Relaxed structures: Fm-3m Al(111) on I-42d AgGaTe2(101)

12 cells of Al(111) on 2 of AgGaTe2(101), with [2-31] along [11-1]; the film is strained by +3.8% and +0.9% in the plane and −1.7% along its normal. The learned potential PET-MAD placed the film on the substrate, for up to three pairs of terminations. DFT then relaxed up to 6 Å on each side of the interface, with the rest of the substrate held and the rest of the film rigid, and the same atoms of each slab alone.

The interface (Ag16Al72Ga16Te32), relaxed in r2SCAN+rVV10:
136
Lattice="-3.1598 6.8112 0 -9.4794 -6.8112 0 0 0 48" pbc="T T F"
Te -7.819 -5.548 6.827
Te -4.66 1.263 6.827
Te -7.886 -1.323 7.768
Te -4.727 5.488 7.768
Ga -6.712 -3.6 8.038
Ga -3.552 3.211 8.038
Ga -9.507 -6.21 8.696
Ga -6.348 0.601 8.696
Te -7.775 2.736 9.459
Te -1.456 2.736 9.459
Ag -9.338 -1.855 10.075
Ag -3.018 -1.855 10.075
Te -11.207 0.058 10.835
Te -4.888 0.058 10.835
Ag -9.51 2.126 11.539
Ag -3.191 2.126 11.539
Te -7.899 -2.535 12.354
Te -4.74 4.276 12.354
Ga -6.32 -0.518 12.954
Ga -3.16 6.293 12.954
Te -7.788 1.551 13.654
Te -1.468 1.551 13.654
Ga -9.479 -3.191 14.354
Ga -6.32 3.62 14.354
Te -11.059 -1.174 14.955
Te -4.74 -1.173 14.955
Ag -9.479 0.948 15.754
Ag -3.16 0.948 15.754
Te -8.011 -3.794 16.453
Te -4.852 3.017 16.453
Ag -6.32 -1.725 17.153
Ag -3.16 5.086 17.153
Te -7.899 0.396 17.952
Te -1.58 0.396 17.952
Ga -9.479 -4.398 18.553
Ga -6.32 2.414 18.553
Te -10.947 -2.328 19.253
Te -4.628 -2.328 19.253
Ga -9.479 -0.259 19.952
Ga -3.16 -0.259 19.952
Te -7.899 -5.053 20.553
Te -4.74 1.758 20.553
Ag -6.32 -2.932 21.352
Ag -3.16 3.88 21.352
Te -8.011 -0.863 22.052
Te -1.692 -0.862 22.052
Ag -9.479 -5.604 22.752
Ag -6.32 1.207 22.752
Te -11.031 -3.45 23.49
Te -7.898 3.328 23.501
Ga -9.522 -1.369 24.137
Ga -3.199 -1.439 24.122
Te -4.74 0.529 24.99
Te -11.074 0.565 25.012
Ga -6.438 -4.096 25.426
Ga -3.142 2.567 25.45
Te -4.591 4.736 25.995
Te -7.802 -1.9 26.073
Te -1.332 1.942 27.235
Te -7.96 2.317 27.46
Ag -12.238 -0.587 27.653
Ag -5.859 -0.238 27.652
Ag -9.881 -2.258 27.894
Ag -3.453 -1.845 27.881
Al -4.212 -0.055 29.792
Al -1.929 1.675 29.849
Al -9.471 2.212 29.81
Al -2.196 4.558 29.817
Al -8.661 -6.202 29.936
Al -6.59 -1.749 29.875
Al -1.624 -1.161 29.879
Al -9.229 -0.6 29.885
Al -6.805 1.025 29.944
Al -8.855 -3.46 29.983
Al -4.496 2.806 29.955
Al -7.103 3.851 30.097
Al -10.62 -3.638 32.124
Al -10.877 -0.809 32.115
Al -5.82 -0.273 32.147
Al -7.947 -4.766 32.235
Al -5.63 -3.096 32.197
Al -8.232 -1.915 32.182
Al -3.215 -1.358 32.209
Al -0.859 0.343 32.165
Al -8.481 0.911 32.176
Al -3.488 1.465 32.189
Al -6.092 2.575 32.248
Al -3.771 4.337 32.195
Al -9.601 -4.972 34.46
Al -7.231 -3.269 34.46
Al -9.864 -2.134 34.46
Al -4.861 -1.567 34.46
Al -7.494 -0.432 34.46
Al -2.491 0.136 34.46
Al -10.127 0.704 34.46
Al -5.125 1.271 34.46
Al -7.758 2.406 34.46
Al -2.755 2.974 34.46
Al -5.388 4.109 34.46
Al -3.018 5.812 34.46
Al -8.899 -3.459 36.719
Al -11.532 -2.323 36.719
Al -6.529 -1.756 36.719
Al -9.162 -0.621 36.719
Al -4.159 -0.053 36.719
Al -11.795 0.515 36.719
Al -6.792 1.082 36.719
Al -1.789 1.65 36.719
Al -9.425 2.217 36.719
Al -4.422 2.785 36.719
Al -7.056 3.92 36.719
Al -4.686 5.623 36.719
Al -7.925 -4.791 38.972
Al -10.558 -3.656 38.972
Al -5.555 -3.088 38.972
Al -8.188 -1.953 38.972
Al -3.185 -1.385 38.972
Al -10.821 -0.818 38.972
Al -5.818 -0.25 38.972
Al -0.815 0.318 38.972
Al -8.451 0.885 38.972
Al -3.448 1.453 38.972
Al -6.082 2.588 38.972
Al -3.712 4.291 38.972
Al -9.589 -4.981 41.258
Al -7.219 -3.278 41.258
Al -9.852 -2.143 41.258
Al -4.849 -1.575 41.258
Al -7.482 -0.44 41.258
Al -2.479 0.128 41.258
Al -10.116 0.695 41.258
Al -5.113 1.263 41.258
Al -7.746 2.398 41.258
Al -2.743 2.966 41.258
Al -5.376 4.101 41.258
Al -3.006 5.804 41.258

The strained slab of Fm-3m Al(111) alone (Al72), relaxed in r2SCAN+rVV10:
72
Lattice="-3.1598 6.8112 0 -9.4794 -6.8112 0 0 0 25.6" pbc="T T F"
Al -8.952 -3.433 7.132
Al -6.583 -1.73 7.132
Al -9.216 -0.595 7.132
Al -4.213 -0.027 7.132
Al -11.849 0.541 7.132
Al -6.846 1.108 7.132
Al -1.843 1.676 7.132
Al -9.479 2.244 7.132
Al -4.476 2.811 7.132
Al -7.109 3.946 7.132
Al -2.106 4.514 7.132
Al -4.739 5.649 7.132
Al -7.983 -4.756 9.417
Al -10.617 -3.621 9.417
Al -5.613 -3.054 9.417
Al -8.247 -1.918 9.417
Al -3.244 -1.351 9.417
Al -10.88 -0.783 9.417
Al -5.877 -0.216 9.417
Al -0.874 0.352 9.417
Al -8.51 0.92 9.417
Al -3.507 1.487 9.417
Al -6.14 2.622 9.417
Al -3.77 4.325 9.417
Al -9.642 -4.954 11.671
Al -7.272 -3.251 11.671
Al -9.906 -2.116 11.671
Al -4.903 -1.548 11.671
Al -7.536 -0.413 11.671
Al -2.533 0.155 11.671
Al -10.169 0.722 11.671
Al -5.166 1.29 11.671
Al -7.799 2.425 11.671
Al -2.796 2.993 11.671
Al -5.429 4.128 11.671
Al -3.059 5.831 11.671
Al -8.94 -3.44 13.929
Al -6.57 -1.737 13.929
Al -9.203 -0.602 13.929
Al -4.2 -0.035 13.929
Al -11.837 0.533 13.929
Al -6.833 1.101 13.929
Al -1.831 1.668 13.929
Al -9.467 2.236 13.929
Al -4.464 2.803 13.929
Al -7.097 3.939 13.929
Al -2.094 4.506 13.929
Al -4.727 5.641 13.929
Al -7.966 -4.772 16.183
Al -10.599 -3.637 16.183
Al -5.596 -3.07 16.183
Al -8.229 -1.934 16.183
Al -3.226 -1.367 16.183
Al -10.863 -0.799 16.183
Al -5.86 -0.231 16.183
Al -0.857 0.336 16.183
Al -8.493 0.904 16.183
Al -3.49 1.471 16.183
Al -6.123 2.606 16.183
Al -3.753 4.309 16.183
Al -9.63 -4.962 18.468
Al -7.261 -3.259 18.468
Al -9.894 -2.124 18.468
Al -4.891 -1.556 18.468
Al -7.524 -0.421 18.468
Al -2.521 0.146 18.468
Al -10.157 0.714 18.468
Al -5.154 1.282 18.468
Al -7.787 2.417 18.468
Al -2.784 2.984 18.468
Al -5.417 4.12 18.468
Al -3.047 5.822 18.468

The interface (Ag16Al72Ga16Te32), relaxed in r2SCAN+rVV10:
136
Lattice="-3.1598 6.8112 0 -9.4794 -6.8112 0 0 0 48" pbc="T T F"
Te -5.369 -2.787 6.705
Te -2.209 4.024 6.705
Ag -9.644 -4.25 7.429
Ag -6.484 2.561 7.429
Ag -9.834 -1.406 8.134
Ag -3.514 -1.406 8.134
Te -10.905 1.196 8.616
Te -4.585 1.196 8.616
Ga -6.234 -3.451 9.065
Ga -3.075 3.361 9.065
Te -7.75 -1.418 9.88
Te -4.59 5.393 9.88
Ga -9.465 -6.113 10.558
Ga -6.306 0.698 10.558
Te -7.892 2.707 11.146
Te -1.572 2.707 11.146
Ag -9.479 -1.984 11.963
Ag -3.16 -1.984 11.963
Te -11.171 0.085 12.663
Te -4.852 0.085 12.663
Ag -9.479 2.154 13.363
Ag -3.16 2.154 13.363
Te -7.899 -2.535 14.162
Te -4.74 4.276 14.162
Ga -6.32 -0.518 14.762
Ga -3.16 6.293 14.762
Te -7.788 1.551 15.462
Te -1.468 1.551 15.462
Ga -9.479 -3.191 16.162
Ga -6.32 3.62 16.162
Te -11.059 -1.174 16.763
Te -4.74 -1.173 16.763
Ag -9.479 0.948 17.561
Ag -3.16 0.948 17.561
Te -8.011 -3.794 18.261
Te -4.852 3.017 18.261
Ag -6.32 -1.725 18.961
Ag -3.16 5.086 18.961
Te -7.899 0.396 19.76
Te -1.58 0.396 19.76
Ga -9.479 -4.398 20.361
Ga -6.32 2.414 20.361
Te -10.947 -2.328 21.06
Te -4.628 -2.328 21.06
Ga -9.479 -0.259 21.76
Ga -3.16 -0.259 21.76
Te -7.899 -5.053 22.361
Te -4.74 1.758 22.361
Ag -6.421 -2.86 23.113
Ag -3.202 3.911 23.152
Te -8.035 -0.77 23.883
Te -1.697 -0.799 23.855
Ag -9.414 -5.566 24.622
Ag -6.162 1.196 24.662
Te -7.902 3.278 25.205
Te -1.605 3.311 25.352
Ga -3.325 -1.425 25.829
Ga -9.606 -1.432 25.898
Te -10.996 0.604 26.843
Te -4.584 0.602 26.855
Ga -9.127 2.521 27.433
Te -4.734 4.499 27.635
Te -7.653 -1.941 27.679
Ga -2.562 2.273 27.654
Al -11.106 0.583 29.822
Al -1.107 1.769 29.841
Al -8.651 2.33 29.914
Al -6.324 4.02 29.922
Al -3.969 5.817 29.949
Al -8.274 -3.428 29.979
Al -8.472 -0.496 30
Al -3.485 0.056 30.043
Al -6.071 1.173 30.037
Al -10.858 -2.223 30.073
Al -5.71 -1.625 30.081
Al -3.703 2.875 30.093
Al -6.552 -3.148 32.221
Al -9.161 -2.025 32.249
Al -4.722 4.255 32.214
Al -8.942 -4.893 32.264
Al -4.152 -1.441 32.338
Al -11.813 -0.877 32.285
Al -6.835 -0.321 32.288
Al -1.806 0.271 32.276
Al -9.484 0.846 32.255
Al -4.458 1.374 32.32
Al -7.082 2.527 32.272
Al -2.055 3.06 32.277
Al -9.646 -6.358 34.544
Al -7.276 -4.655 34.544
Al -9.909 -3.52 34.544
Al -4.906 -2.952 34.544
Al -7.539 -1.817 34.544
Al -2.536 -1.249 34.544
Al -10.173 -0.682 34.544
Al -5.17 -0.114 34.544
Al -7.803 1.021 34.544
Al -2.8 1.589 34.544
Al -5.433 2.724 34.544
Al -3.063 4.427 34.544
Al -8.242 -3.331 36.803
Al -10.875 -2.195 36.803
Al -5.872 -1.628 36.803
Al -8.505 -0.493 36.803
Al -3.502 0.075 36.803
Al -11.138 0.643 36.803
Al -6.135 1.21 36.803
Al -1.132 1.778 36.803
Al -8.768 2.345 36.803
Al -3.765 2.913 36.803
Al -6.398 4.048 36.803
Al -4.029 5.751 36.803
Al -8.952 -4.837 39.056
Al -6.582 -3.134 39.056
Al -9.216 -1.998 39.056
Al -4.213 -1.431 39.056
Al -11.849 -0.863 39.056
Al -6.846 -0.296 39.056
Al -1.843 0.272 39.056
Al -9.479 0.839 39.056
Al -4.476 1.407 39.056
Al -7.109 2.542 39.056
Al -2.106 3.11 39.056
Al -4.739 4.245 39.056
Al -9.658 -6.349 41.342
Al -7.288 -4.647 41.342
Al -9.921 -3.511 41.342
Al -4.918 -2.944 41.342
Al -7.551 -1.809 41.342
Al -2.548 -1.241 41.342
Al -10.184 -0.674 41.342
Al -5.181 -0.106 41.342
Al -7.815 1.029 41.342
Al -2.812 1.597 41.342
Al -5.445 2.732 41.342
Al -3.075 4.435 41.342
